Relaxed structures from a DFT study of interstitial O at the Σ3 (112)[1-10] symmetric tilt grain boundary in CsCl-type RuAl

They can include metastable forms and reference structures, such as a clean host or a free molecule. Learned potentials proposed many of the starting structures, and made any amorphous part.

A periodic cell (Al88ORu88), relaxed in r2SCAN with the first 24 atoms held:
177
Lattice="8.4373 5.1668 0 -8.4373 5.1668 0 0 0 27.0687" pbc="T T T"
Al 1.055 0.953 0
Ru -3.164 3.517 0
Ru 1.055 3.517 0
Ru 5.273 3.517 0
Al -3.164 6.119 0
Al 1.055 6.119 0
Al 5.273 6.119 0
Ru 1.055 8.684 0
Ru -5.273 5.135 1.256
Ru -1.054 5.135 1.256
Ru 3.164 5.135 1.256
Ru 7.382 5.135 1.256
Al -1.054 2.572 1.362
Al 3.164 2.572 1.362
Al -1.055 7.739 1.362
Al 3.164 7.739 1.362
Al -1.054 2.572 25.707
Al 3.164 2.572 25.707
Al -1.055 7.739 25.707
Al 3.164 7.739 25.707
Ru -5.273 5.135 25.813
Ru -1.054 5.135 25.813
Ru 3.164 5.135 25.813
Ru 7.382 5.135 25.813
Ru 1.053 1.679 2.453
Al -3.165 4.267 2.514
Al 1.053 4.268 2.513
Al 5.272 4.268 2.513
Ru -3.165 6.846 2.453
Ru 1.053 6.846 2.453
Ru 5.272 6.846 2.453
Al 1.053 9.434 2.511
Al -1.057 0.876 3.74
Ru -5.276 3.453 3.732
Ru -1.056 3.454 3.733
Ru 3.163 3.454 3.734
Al -5.274 6.042 3.74
Al -1.057 6.043 3.741
Al 3.162 6.043 3.74
Ru -1.056 8.62 3.732
Al -3.167 2.572 4.914
Al 1.054 2.571 4.912
Ru -7.384 5.161 4.919
Ru -3.164 5.162 4.924
Ru 1.054 5.162 4.924
Ru 5.272 5.163 4.923
Al -3.164 7.738 4.914
Al 1.053 7.738 4.915
Ru -1.057 1.74 6.158
Al -5.274 4.323 6.156
Al -1.055 4.325 6.162
Al 3.163 4.325 6.163
Ru -5.273 6.907 6.157
Ru -1.054 6.906 6.162
Ru 3.162 6.905 6.162
Al -1.055 9.49 6.156
Al 1.055 0.85 7.342
Ru -3.166 3.437 7.354
Ru 1.055 3.432 7.353
Ru 5.276 3.437 7.354
Al -3.164 6.02 7.353
Al 1.054 6.014 7.356
Al 5.274 6.019 7.353
Ru 1.055 8.6 7.355
Al -1.058 2.602 8.598
Al 3.168 2.603 8.597
Ru -5.276 5.178 8.58
Ru -1.061 5.178 8.594
Ru 3.17 5.178 8.594
Ru 7.387 5.178 8.58
Al -1.053 7.769 8.603
Al 3.164 7.769 8.603
Ru 1.056 1.72 9.774
Al -3.179 4.305 9.774
Al 1.056 4.323 9.757
Al 5.292 4.305 9.774
Ru -3.159 6.895 9.785
Ru 1.056 6.892 9.784
Ru 5.269 6.895 9.785
Al 1.056 9.469 9.779
Al -1.061 0.904 10.979
Al -5.265 6.071 10.98
Al -1.055 6.072 11.01
Al 3.167 6.072 11.01
Ru -5.278 3.488 11.064
Ru -1.087 3.495 11.063
Ru 3.199 3.496 11.063
Ru -1.048 8.655 11.064
Al 1.056 2.767 11.982
Al -3.177 2.594 12.171
Ru -7.383 5.165 12.232
Al -3.15 7.761 12.17
Al 1.055 7.778 12.17
Ru -3.172 5.203 12.267
Ru 1.055 5.231 12.275
Ru 5.282 5.203 12.267
Ru -1.147 1.608 13.533
O 1.053 1.849 13.533
Al -5.265 4.181 13.533
Al -1.088 4.246 13.534
Al 3.195 4.245 13.533
Ru -5.183 6.775 13.534
Ru -1.049 6.82 13.534
Ru 3.156 6.82 13.534
Al -1.064 9.348 13.534
Ru -7.384 5.165 14.836
Ru -3.174 5.204 14.8
Ru 1.054 5.232 14.793
Ru 5.28 5.204 14.8
Al -3.176 2.595 14.896
Al -3.149 7.762 14.896
Al 1.056 7.778 14.896
Al 1.057 2.766 15.084
Ru -5.277 3.489 16.002
Ru -1.087 3.496 16.003
Ru 3.2 3.497 16.004
Ru -1.048 8.655 16.002
Al -1.062 0.904 16.088
Al -5.266 6.072 16.088
Al -1.056 6.073 16.058
Al 3.166 6.073 16.058
Ru 1.055 1.721 17.293
Al -3.178 4.306 17.293
Al 1.057 4.324 17.31
Al 5.293 4.306 17.294
Ru -3.159 6.895 17.281
Ru 1.055 6.893 17.282
Ru 5.269 6.896 17.281
Al 1.057 9.469 17.288
Al -1.059 2.603 18.47
Al 3.168 2.604 18.47
Ru -5.275 5.179 18.487
Ru -1.06 5.179 18.473
Ru 3.172 5.179 18.474
Ru 7.388 5.179 18.488
Al -1.054 7.77 18.465
Al 3.163 7.769 18.465
Al 1.056 0.85 19.726
Ru -3.167 3.437 19.713
Ru 1.054 3.432 19.714
Ru 5.275 3.437 19.713
Al -3.163 6.02 19.714
Al 1.056 6.014 19.712
Al 5.275 6.02 19.714
Ru 1.054 8.601 19.712
Ru -1.056 1.74 20.911
Al -5.275 4.324 20.912
Al -1.056 4.325 20.906
Al 3.162 4.325 20.905
Ru -5.272 6.907 20.911
Ru -1.053 6.906 20.906
Ru 3.163 6.906 20.907
Al -1.055 9.49 20.912
Ru -7.384 5.161 22.149
Ru -3.165 5.162 22.144
Ru 1.053 5.162 22.145
Ru 5.271 5.162 22.145
Al -3.166 2.571 22.154
Al 1.054 2.571 22.156
Al -3.162 7.738 22.154
Al 1.055 7.737 22.154
Al -1.058 0.875 23.329
Ru -5.275 3.453 23.337
Ru -1.056 3.453 23.335
Ru 3.164 3.453 23.335
Al -5.275 6.042 23.329
Al -1.057 6.042 23.327
Al 3.161 6.043 23.328
Ru -1.055 8.62 23.337
Ru 1.053 1.678 24.617
Al -3.164 4.267 24.555
Al 1.054 4.267 24.555
Al 5.272 4.267 24.555
Ru -3.165 6.845 24.616
Ru 1.053 6.845 24.617
Ru 5.272 6.845 24.617
Al 1.054 9.433 24.557

A periodic cell (Al88ORu88), relaxed in r2SCAN with the first 24 atoms held:
177
Lattice="8.4373 5.1668 0 -8.4373 5.1668 0 0 0 27.0687" pbc="T T T"
Al 1.055 0.953 0
Ru -3.164 3.517 0
Ru 1.055 3.517 0
Ru 5.273 3.517 0
Al -3.164 6.119 0
Al 1.055 6.119 0
Al 5.273 6.119 0
Ru 1.055 8.684 0
Ru -5.273 5.135 1.256
Ru -1.054 5.135 1.256
Ru 3.164 5.135 1.256
Ru 7.382 5.135 1.256
Al -1.054 2.572 1.362
Al 3.164 2.572 1.362
Al -1.055 7.739 1.362
Al 3.164 7.739 1.362
Al -1.054 2.572 25.707
Al 3.164 2.572 25.707
Al -1.055 7.739 25.707
Al 3.164 7.739 25.707
Ru -5.273 5.135 25.813
Ru -1.054 5.135 25.813
Ru 3.164 5.135 25.813
Ru 7.382 5.135 25.813
Ru 1.054 1.681 2.453
Al -3.166 4.267 2.513
Al 1.053 4.269 2.515
Al 5.273 4.267 2.513
Ru -3.164 6.846 2.454
Ru 1.053 6.846 2.454
Ru 5.271 6.846 2.453
Al 1.053 9.434 2.511
Al -1.057 0.875 3.736
Ru -5.276 3.454 3.733
Ru -1.057 3.454 3.733
Ru 3.163 3.454 3.734
Al -5.274 6.042 3.739
Al -1.056 6.043 3.742
Al 3.162 6.043 3.742
Ru -1.055 8.62 3.733
Al -3.167 2.571 4.914
Al 1.053 2.573 4.915
Ru -7.384 5.163 4.918
Ru -3.165 5.161 4.924
Ru 1.054 5.164 4.929
Ru 5.273 5.162 4.923
Al -3.164 7.737 4.915
Al 1.054 7.738 4.916
Ru -1.056 1.738 6.154
Al -5.276 4.325 6.159
Al -1.056 4.322 6.162
Al 3.168 4.324 6.162
Ru -5.274 6.907 6.159
Ru -1.055 6.904 6.164
Ru 3.162 6.906 6.165
Al -1.053 9.49 6.16
Al 1.053 0.848 7.342
Ru -3.169 3.433 7.355
Ru 1.059 3.438 7.356
Ru 5.279 3.433 7.356
Al -3.165 6.015 7.353
Al 1.057 6.021 7.365
Al 5.275 6.016 7.352
Ru 1.056 8.6 7.358
Al -1.058 2.598 8.582
Al 3.171 2.603 8.6
Ru -5.279 5.179 8.588
Ru -1.053 5.176 8.592
Ru 3.169 5.175 8.594
Ru 7.385 5.173 8.588
Al -1.042 7.766 8.607
Al 3.156 7.768 8.609
Ru 1.055 1.716 9.764
Al -3.176 4.304 9.77
Al 1.058 4.289 9.783
Al 5.284 4.301 9.776
Ru -3.158 6.891 9.778
Ru 1.06 6.874 9.814
Ru 5.272 6.889 9.779
Al 1.053 9.46 9.78
Al -1.05 0.9 10.991
Ru -1.087 3.47 11.02
Al -5.272 6.072 11.001
Al -1.064 6.063 11.012
Al 3.185 6.073 11.007
Ru -5.282 3.499 11.068
Ru 3.19 3.496 11.064
Ru -1.053 8.657 11.069
Al 1.125 2.564 12.098
Al -3.19 2.6 12.16
Ru -3.183 5.208 12.241
Ru 1.083 5.263 12.219
Al -3.147 7.763 12.163
Al 1.049 7.795 12.174
Ru -7.4 5.221 12.273
Ru 5.291 5.207 12.261
Ru -1.122 1.586 13.534
O 0.539 3.679 13.534
Al -5.271 4.227 13.533
Al -1.251 4.203 13.534
Al 3.254 4.236 13.533
Ru -5.228 6.81 13.534
Ru -1.041 6.791 13.534
Ru 3.145 6.833 13.534
Al -1.065 9.352 13.533
Ru -7.401 5.226 14.792
Ru -3.185 5.213 14.825
Ru 5.289 5.212 14.804
Ru 1.081 5.268 14.847
Al -3.19 2.604 14.906
Al -3.147 7.768 14.903
Al 1.05 7.8 14.893
Al 1.127 2.568 14.97
Ru -5.281 3.503 15.998
Ru -1.087 3.473 16.047
Ru 3.19 3.5 16.003
Ru -1.053 8.66 15.997
Al -1.052 0.903 16.076
Al -5.273 6.075 16.067
Al -1.065 6.066 16.056
Al 3.183 6.077 16.061
Ru 1.053 1.72 17.303
Al -3.175 4.308 17.297
Al 1.058 4.293 17.284
Al 5.285 4.305 17.291
Ru -3.159 6.894 17.289
Ru 1.059 6.879 17.254
Ru 5.271 6.893 17.288
Al 1.054 9.464 17.287
Al -1.06 2.601 18.486
Al 3.169 2.605 18.468
Ru -5.278 5.181 18.48
Ru -1.052 5.179 18.476
Ru 3.17 5.177 18.474
Ru 7.385 5.176 18.479
Al -1.043 7.769 18.46
Al 3.154 7.77 18.459
Al 1.054 0.85 19.726
Ru -3.171 3.436 19.712
Ru 1.058 3.44 19.711
Ru 5.278 3.435 19.711
Al -3.164 6.017 19.714
Al 1.058 6.024 19.703
Al 5.276 6.018 19.715
Ru 1.055 8.602 19.709
Ru -1.055 1.739 20.915
Al -5.277 4.327 20.909
Al -1.057 4.323 20.906
Al 3.167 4.326 20.907
Ru -5.272 6.909 20.91
Ru -1.054 6.906 20.904
Ru 3.164 6.909 20.904
Al -1.054 9.492 20.908
Ru -3.166 5.162 22.144
Ru 1.053 5.164 22.139
Ru 5.272 5.162 22.145
Al -3.166 2.571 22.155
Al 1.055 2.574 22.153
Ru -7.384 5.164 22.151
Al -3.162 7.737 22.153
Al 1.054 7.738 22.152
Al -1.058 0.875 23.333
Ru -5.275 3.454 23.336
Ru -1.056 3.454 23.336
Ru 3.164 3.454 23.336
Al -5.275 6.043 23.329
Al -1.057 6.043 23.326
Al 3.16 6.043 23.326
Ru -1.054 8.62 23.336
Ru 1.054 1.681 24.616
Al -3.165 4.267 24.555
Al 1.054 4.269 24.552
Al 5.274 4.267 24.555
Ru -3.165 6.845 24.616
Ru 1.052 6.845 24.616
Ru 5.27 6.846 24.616
Al 1.054 9.434 24.558

A periodic cell (Al88ORu88), relaxed in r2SCAN with the first 24 atoms held:
177
Lattice="8.4373 5.1668 0 -8.4373 5.1668 0 0 0 27.0687" pbc="T T T"
Al 1.055 0.953 0
Ru -3.164 3.517 0
Ru 1.055 3.517 0
Ru 5.273 3.517 0
Al -3.164 6.119 0
Al 1.055 6.119 0
Al 5.273 6.119 0
Ru 1.055 8.684 0
Ru -5.273 5.135 1.256
Ru -1.054 5.135 1.256
Ru 3.164 5.135 1.256
Ru 7.382 5.135 1.256
Al -1.054 2.572 1.362
Al 3.164 2.572 1.362
Al -1.055 7.739 1.362
Al 3.164 7.739 1.362
Al -1.054 2.572 25.707
Al 3.164 2.572 25.707
Al -1.055 7.739 25.707
Al 3.164 7.739 25.707
Ru -5.273 5.135 25.813
Ru -1.054 5.135 25.813
Ru 3.164 5.135 25.813
Ru 7.382 5.135 25.813
Ru 1.054 1.683 2.453
Al -3.164 4.272 2.512
Al 1.054 4.271 2.51
Al 5.272 4.272 2.512
Ru -3.165 6.85 2.452
Ru 1.053 6.851 2.452
Ru 5.274 6.85 2.452
Al 1.054 9.44 2.514
Al -1.054 0.883 3.74
Ru -5.273 3.461 3.731
Ru -1.053 3.46 3.731
Ru 3.163 3.46 3.733
Al -5.273 6.049 3.739
Al -1.055 6.05 3.739
Al 3.165 6.048 3.735
Ru -1.055 8.628 3.731
Al -3.162 2.58 4.911
Al 1.056 2.581 4.915
Ru -7.381 5.173 4.924
Ru -3.162 5.172 4.922
Ru 1.057 5.171 4.918
Ru 5.274 5.172 4.922
Al -3.164 7.748 4.913
Al 1.056 7.749 4.913
Ru -1.052 1.753 6.161
Al -5.27 4.335 6.158
Al -1.049 4.338 6.155
Al 3.166 4.335 6.16
Ru -5.271 6.918 6.159
Ru -1.053 6.921 6.156
Ru 3.166 6.916 6.15
Al -1.053 9.505 6.157
Ru -3.155 3.451 7.348
Al 1.059 6.031 7.338
Al 1.059 0.869 7.357
Ru 1.058 3.45 7.358
Ru 5.276 3.452 7.354
Al -3.159 6.034 7.351
Al 5.276 6.035 7.351
Ru 1.056 8.62 7.353
Al -1.049 2.619 8.603
Al 3.165 2.619 8.598
Ru -5.267 5.193 8.586
Ru -1.045 5.195 8.581
Ru 3.167 5.196 8.587
Ru 7.387 5.197 8.585
Al -1.052 7.789 8.596
Al 3.175 7.784 8.575
Ru 1.061 1.748 9.789
Al -3.152 4.319 9.76
Al 1.062 4.324 9.784
Al 5.274 4.326 9.777
Ru -3.162 6.914 9.777
Ru 1.07 6.905 9.757
Ru 5.274 6.91 9.781
Al 1.063 9.491 9.78
Al -1.061 0.94 10.995
Ru -5.259 3.472 11.034
Al -5.268 6.079 11.001
Al -1.025 6.108 10.974
Al 3.172 6.072 11.014
Ru -1.041 3.52 11.065
Ru 3.168 3.512 11.058
Ru -1.066 8.696 11.051
Al 1.019 7.804 12.094
Al -3.137 2.638 12.163
Al 1.069 2.659 12.17
Ru -7.423 5.268 12.23
Ru -3.1 5.252 12.19
Al -3.169 7.813 12.161
Ru 5.284 5.246 12.266
Ru 1.062 5.256 12.274
Al -5.135 4.395 13.335
Ru -1.005 1.652 13.534
Al -1.058 4.233 13.53
Al 3.179 4.268 13.515
Ru -1.084 6.834 13.507
Ru 3.244 6.839 13.537
Ru -5.269 6.874 13.514
Al -1.079 9.401 13.543
O 2.125 8.583 14.31
Ru 1.058 5.14 14.802
Ru -7.4 5.203 14.847
Ru -3.169 5.185 14.788
Ru 5.259 5.207 14.812
Al -3.098 2.6 14.896
Al 1.078 2.568 14.886
Al -3.173 7.752 14.891
Al 0.813 7.575 14.971
Ru -1.028 3.477 15.996
Ru 3.167 3.48 15.993
Al -5.241 6.078 16.036
Ru -1.101 8.655 16.02
Al -1.074 0.89 16.057
Ru -5.241 3.448 16.077
Al -1.095 6.029 16.064
Al 3.145 6.012 16.087
Ru 1.054 1.683 17.255
Al -3.124 4.31 17.278
Al 1.061 4.266 17.3
Al 5.253 4.3 17.302
Ru -3.17 6.885 17.284
Ru 1.043 6.857 17.302
Ru 5.252 6.902 17.278
Al 1.017 9.428 17.317
Ru -5.271 5.138 18.447
Al -1.054 2.584 18.455
Al 3.151 2.575 18.46
Ru -1.048 5.162 18.487
Ru 3.154 5.153 18.492
Ru 7.366 5.17 18.48
Al 3.15 7.732 18.505
Al -1.069 7.756 18.475
Al 1.057 0.833 19.703
Ru -3.16 3.424 19.712
Ru 1.048 3.412 19.711
Ru 5.26 3.421 19.715
Al -3.171 6.001 19.707
Al 1.052 5.997 19.735
Al 5.266 6.009 19.712
Ru 1.041 8.584 19.722
Ru -1.055 1.727 20.904
Al -5.276 4.312 20.896
Al -1.059 4.312 20.912
Al 3.154 4.308 20.914
Ru -5.275 6.889 20.901
Ru -1.062 6.894 20.912
Ru 3.163 6.891 20.923
Al -1.067 9.48 20.909
Ru -7.386 5.152 22.14
Ru -3.17 5.153 22.144
Ru 5.267 5.155 22.146
Al -3.162 2.564 22.152
Al 1.054 2.56 22.153
Ru 1.049 5.151 22.154
Al -3.17 7.729 22.156
Al 1.05 7.727 22.159
Al -1.059 0.869 23.326
Ru -5.275 3.448 23.334
Ru -1.056 3.446 23.336
Ru 3.16 3.446 23.337
Al -5.279 6.036 23.326
Al -1.062 6.036 23.33
Al 3.159 6.034 23.336
Ru -1.059 8.614 23.337
Ru 1.052 1.674 24.616
Al -3.165 4.263 24.555
Al 1.054 4.262 24.559
Al 5.271 4.264 24.555
Ru -3.168 6.841 24.616
Ru 1.051 6.843 24.618
Ru 5.272 6.842 24.616
Al 1.054 9.431 24.554

A periodic cell (Al88ORu88), relaxed in r2SCAN with the first 24 atoms held:
177
Lattice="8.4373 5.1668 0 -8.4373 5.1668 0 0 0 27.0687" pbc="T T T"
Al 1.055 0.953 0
Ru -3.164 3.517 0
Ru 1.055 3.517 0
Ru 5.273 3.517 0
Al -3.164 6.119 0
Al 1.055 6.119 0
Al 5.273 6.119 0
Ru 1.055 8.684 0
Ru -5.273 5.135 1.256
Ru -1.054 5.135 1.256
Ru 3.164 5.135 1.256
Ru 7.382 5.135 1.256
Al -1.054 2.572 1.362
Al 3.164 2.572 1.362
Al -1.055 7.739 1.362
Al 3.164 7.739 1.362
Al -1.054 2.572 25.707
Al 3.164 2.572 25.707
Al -1.055 7.739 25.707
Al 3.164 7.739 25.707
Ru -5.273 5.135 25.813
Ru -1.054 5.135 25.813
Ru 3.164 5.135 25.813
Ru 7.382 5.135 25.813
Ru 1.053 1.683 2.452
Al -3.165 4.272 2.511
Al 1.054 4.271 2.513
Al 5.271 4.272 2.512
Ru 1.052 6.849 2.451
Ru 5.272 6.85 2.451
Ru -3.165 6.85 2.452
Al 1.052 9.438 2.511
Al -1.058 0.883 3.74
Ru -5.275 3.458 3.724
Ru -1.056 3.46 3.731
Ru 3.163 3.459 3.733
Al -5.275 6.048 3.735
Al -1.055 6.049 3.74
Al 3.162 6.047 3.736
Ru -1.057 8.627 3.73
Al -3.167 2.579 4.907
Al 1.052 2.581 4.913
Ru -7.386 5.172 4.917
Ru -3.163 5.171 4.917
Ru 1.056 5.17 4.923
Ru 5.271 5.17 4.923
Al -3.164 7.747 4.914
Al 1.055 7.746 4.907
Al -5.274 4.329 6.136
Ru -1.058 1.753 6.159
Al -1.055 4.339 6.155
Al 3.164 4.331 6.165
Ru -5.274 6.914 6.15
Ru -1.052 6.919 6.159
Ru 3.164 6.911 6.152
Al -1.054 9.506 6.155
Al 1.049 0.866 7.344
Ru -3.165 3.449 7.341
Al -3.158 6.034 7.345
Ru 1.057 8.615 7.341
Ru 1.045 3.451 7.357
Ru 5.284 3.452 7.356
Al 1.06 6.033 7.359
Al 5.268 6.034 7.358
Al -1.076 2.624 8.602
Al 3.165 2.638 8.567
Ru -5.273 5.183 8.554
Ru -1.045 5.201 8.585
Ru 3.164 5.192 8.596
Ru 7.373 5.201 8.584
Al -1.031 7.791 8.602
Al 3.165 7.78 8.577
Al -3.158 4.328 9.738
Al 1.05 9.495 9.736
Ru 1.029 1.755 9.775
Al 1.051 4.325 9.784
Al 5.28 4.326 9.784
Ru -3.136 6.923 9.775
Ru 1.08 6.914 9.797
Ru 5.25 6.914 9.797
Al -5.272 6.235 10.779
Al -1.078 0.942 10.993
Ru -5.274 3.449 11.034
Al -1.029 6.109 10.994
Al 3.165 6.065 11.032
Ru -1.072 3.53 11.075
Ru 3.165 3.518 11.084
Ru -1.036 8.697 11.076
Al -3.149 2.576 12.202
Al 1.034 2.632 12.152
Ru -7.458 5.203 12.237
Ru -3.09 5.206 12.238
Al 1.04 7.741 12.203
Al -3.143 7.8 12.152
O -5.274 5.194 12.267
Ru 1.047 5.205 12.286
Ru 5.28 5.206 12.285
Ru -1.025 1.62 13.535
Ru -1.086 6.787 13.536
Al -1.06 4.194 13.562
Al 3.163 4.247 13.554
Ru 3.163 6.836 13.554
Ru -5.273 6.877 13.594
Al -1.052 9.361 13.563
Al -5.273 4.134 13.77
Ru -7.386 5.188 14.826
Ru -3.162 5.187 14.828
Ru 1.045 5.197 14.81
Ru 5.28 5.198 14.81
Al -3.158 2.586 14.923
Al 1.069 2.589 14.907
Al -3.177 7.756 14.907
Al 1.049 7.753 14.923
Ru -1.043 3.466 16.007
Ru 3.165 3.478 16.005
Ru -1.065 8.632 16.007
Al -1.051 0.884 16.065
Ru -5.273 3.437 16.095
Al -5.273 6.038 16.072
Al 3.163 6.039 16.069
Al -1.059 6.052 16.066
Ru 1.057 1.707 17.289
Al -3.151 4.287 17.29
Al 1.06 4.282 17.294
Al 5.271 4.282 17.294
Ru -3.167 6.874 17.289
Ru 1.051 6.866 17.295
Ru 5.276 6.866 17.295
Al 1.044 9.453 17.29
Al -1.053 2.587 18.47
Al 3.163 2.587 18.47
Ru -5.273 5.161 18.488
Ru -1.051 5.163 18.481
Ru 3.165 5.16 18.485
Ru 7.38 5.163 18.481
Al 3.163 7.74 18.505
Al -1.058 7.754 18.47
Al 1.053 0.84 19.716
Ru -3.162 3.425 19.715
Ru 1.054 3.424 19.716
Ru 5.271 3.423 19.716
Al -3.162 6.006 19.716
Al 1.056 6.006 19.723
Al 5.273 6.005 19.723
Ru 1.049 8.592 19.716
Ru -1.055 1.73 20.912
Al -5.275 4.312 20.913
Al -1.056 4.315 20.911
Al 3.162 4.313 20.912
Ru -5.273 6.896 20.911
Ru -1.055 6.897 20.912
Ru 3.163 6.894 20.923
Al -1.058 9.482 20.911
Ru -7.385 5.155 22.146
Ru -3.166 5.155 22.146
Ru 1.052 5.154 22.149
Ru 5.271 5.154 22.149
Al -3.163 2.564 22.157
Al 1.054 2.563 22.157
Al -3.164 7.73 22.157
Al 1.053 7.731 22.157
Al -1.057 0.87 23.33
Ru -5.274 3.447 23.339
Ru -1.055 3.448 23.338
Ru 3.163 3.447 23.337
Al -5.276 6.036 23.33
Al -1.058 6.037 23.33
Al 3.161 6.035 23.336
Ru -1.056 8.615 23.338
Ru 1.053 1.675 24.617
Al -3.164 4.264 24.556
Al 1.054 4.263 24.557
Al 5.272 4.263 24.557
Ru -3.166 6.841 24.617
Ru 1.052 6.842 24.618
Ru 5.272 6.842 24.618
Al 1.054 9.431 24.557

A periodic cell (Al88ORu88), relaxed in r2SCAN with the first 24 atoms held:
177
Lattice="8.4373 5.1668 0 -8.4373 5.1668 0 0 0 27.0687" pbc="T T T"
Al 1.055 0.953 0
Ru -3.164 3.517 0
Ru 1.055 3.517 0
Ru 5.273 3.517 0
Al -3.164 6.119 0
Al 1.055 6.119 0
Al 5.273 6.119 0
Ru 1.055 8.684 0
Ru -5.273 5.135 1.256
Ru -1.054 5.135 1.256
Ru 3.164 5.135 1.256
Ru 7.382 5.135 1.256
Al -1.054 2.572 1.362
Al 3.164 2.572 1.362
Al -1.055 7.739 1.362
Al 3.164 7.739 1.362
Al -1.054 2.572 25.707
Al 3.164 2.572 25.707
Al -1.055 7.739 25.707
Al 3.164 7.739 25.707
Ru -5.273 5.135 25.813
Ru -1.054 5.135 25.813
Ru 3.164 5.135 25.813
Ru 7.382 5.135 25.813
Ru 1.051 1.679 2.447
Al -3.169 4.269 2.513
Al 1.052 4.268 2.509
Al 5.274 4.269 2.514
Ru -3.168 6.849 2.454
Ru 1.053 6.847 2.455
Ru 5.269 6.847 2.454
Al 1.055 9.433 2.515
Al -1.059 0.877 3.736
Ru -5.275 3.449 3.739
Ru -1.062 3.456 3.728
Ru 3.163 3.455 3.726
Al -5.281 6.039 3.735
Al -1.064 6.045 3.738
Al 3.162 6.046 3.749
Ru -1.056 8.622 3.738
Al -3.171 2.572 4.921
Al 1.05 2.567 4.892
Ru -7.389 5.157 4.927
Ru -3.174 5.166 4.923
Ru 1.048 5.164 4.914
Ru 5.275 5.167 4.924
Al -3.172 7.747 4.923
Al 1.056 7.739 4.926
Ru -1.051 1.739 6.149
Al 3.158 4.32 6.144
Ru -5.284 6.902 6.148
Al -5.284 4.319 6.167
Al -1.064 4.331 6.15
Ru -1.07 6.917 6.156
Ru 3.163 6.893 6.187
Al -1.057 9.492 6.174
Ru 1.051 3.43 7.32
Al 1.022 6.011 7.332
Al 1.055 0.843 7.355
Ru -3.163 3.458 7.355
Ru 5.249 3.469 7.372
Al -3.182 6.046 7.351
Al 5.293 6.042 7.361
Ru 1.051 8.591 7.388
Al -1.07 2.592 8.577
Al 3.146 2.58 8.577
Ru -5.271 5.186 8.597
Ru -1.087 5.2 8.579
Ru 3.184 5.183 8.566
Ru 7.394 5.186 8.601
Al -1.08 7.779 8.598
Al 3.198 7.806 8.615
Al 0.848 4.147 9.658
Ru 1.057 1.712 9.8
Al -3.161 4.326 9.789
Al 5.319 4.33 9.808
Ru -3.186 6.918 9.801
Ru 1.035 6.947 9.789
Ru 5.3 6.916 9.796
Al 1.072 9.489 9.802
O 2.095 5.196 10.435
Al -1.044 0.908 11.024
Al -5.273 6.077 11.021
Al -1.102 6.08 10.996
Ru -5.254 3.529 11.088
Ru -1.062 3.505 11.093
Ru 3.202 3.453 11.1
Ru -1.026 8.66 11.07
Al 3.382 6.245 11.156
Al -3.131 2.634 12.216
Al 1.037 2.608 12.189
Al -3.127 7.782 12.189
Al 1.082 7.842 12.212
Ru -7.377 5.233 12.294
Ru -3.16 5.22 12.29
Ru 5.317 5.207 12.301
Ru 1.011 5.272 12.322
Ru -5.263 6.849 13.531
Ru -1.019 6.812 13.537
Al -1.035 9.385 13.55
Ru -1.045 1.654 13.553
Al -1.055 4.217 13.553
Al -5.265 4.251 13.556
Al 3.195 4.251 13.559
Ru 3.17 6.849 13.576
Ru -7.368 5.194 14.818
Ru -3.158 5.204 14.812
Ru 1.056 5.184 14.81
Ru 5.288 5.197 14.832
Al -3.154 2.595 14.923
Al 1.067 2.582 14.915
Al -3.152 7.763 14.909
Al 1.071 7.755 14.921
Ru -5.262 3.499 16.012
Ru -1.042 3.49 16.006
Ru 3.173 3.493 16.005
Ru -1.041 8.651 16
Al -1.043 0.901 16.067
Al -5.263 6.076 16.058
Al -1.045 6.067 16.06
Al 3.173 6.069 16.073
Ru 1.065 1.714 17.288
Al -3.152 4.294 17.294
Al 1.065 4.29 17.302
Al 5.285 4.29 17.298
Ru -3.155 6.882 17.285
Ru 1.062 6.878 17.286
Ru 5.283 6.883 17.292
Al 1.063 9.457 17.299
Al -1.046 2.599 18.469
Al 3.172 2.599 18.468
Ru -5.265 5.177 18.477
Ru -1.048 5.174 18.478
Ru 3.174 5.174 18.48
Ru 7.39 5.175 18.478
Al -1.047 7.765 18.466
Al 3.169 7.766 18.469
Al 1.061 0.845 19.717
Ru -3.159 3.431 19.713
Ru 1.06 3.429 19.715
Ru 5.279 3.429 19.714
Al -3.157 6.013 19.716
Al 1.061 6.012 19.716
Al 5.28 6.012 19.719
Ru 1.06 8.597 19.715
Ru -1.05 1.737 20.91
Al -5.27 4.322 20.907
Al -1.051 4.322 20.907
Al 3.168 4.322 20.908
Ru -5.268 6.904 20.91
Ru -1.05 6.904 20.909
Ru 3.169 6.904 20.91
Al -1.051 9.489 20.908
Ru -7.381 5.159 22.146
Ru -3.162 5.159 22.146
Ru 1.056 5.159 22.146
Ru 5.275 5.158 22.147
Al -3.161 2.568 22.155
Al 1.058 2.567 22.156
Al -3.16 7.734 22.155
Al 1.058 7.734 22.156
Al -1.055 0.874 23.329
Ru -5.271 3.451 23.336
Ru -1.053 3.452 23.336
Ru 3.166 3.451 23.336
Al -5.273 6.04 23.329
Al -1.055 6.041 23.328
Al 3.164 6.04 23.328
Ru -1.052 8.618 23.336
Ru 1.054 1.677 24.617
Al -3.164 4.266 24.556
Al 1.055 4.266 24.555
Al 5.274 4.265 24.556
Ru -3.164 6.844 24.617
Ru 1.054 6.844 24.617
Ru 5.273 6.844 24.617
Al 1.055 9.433 24.556
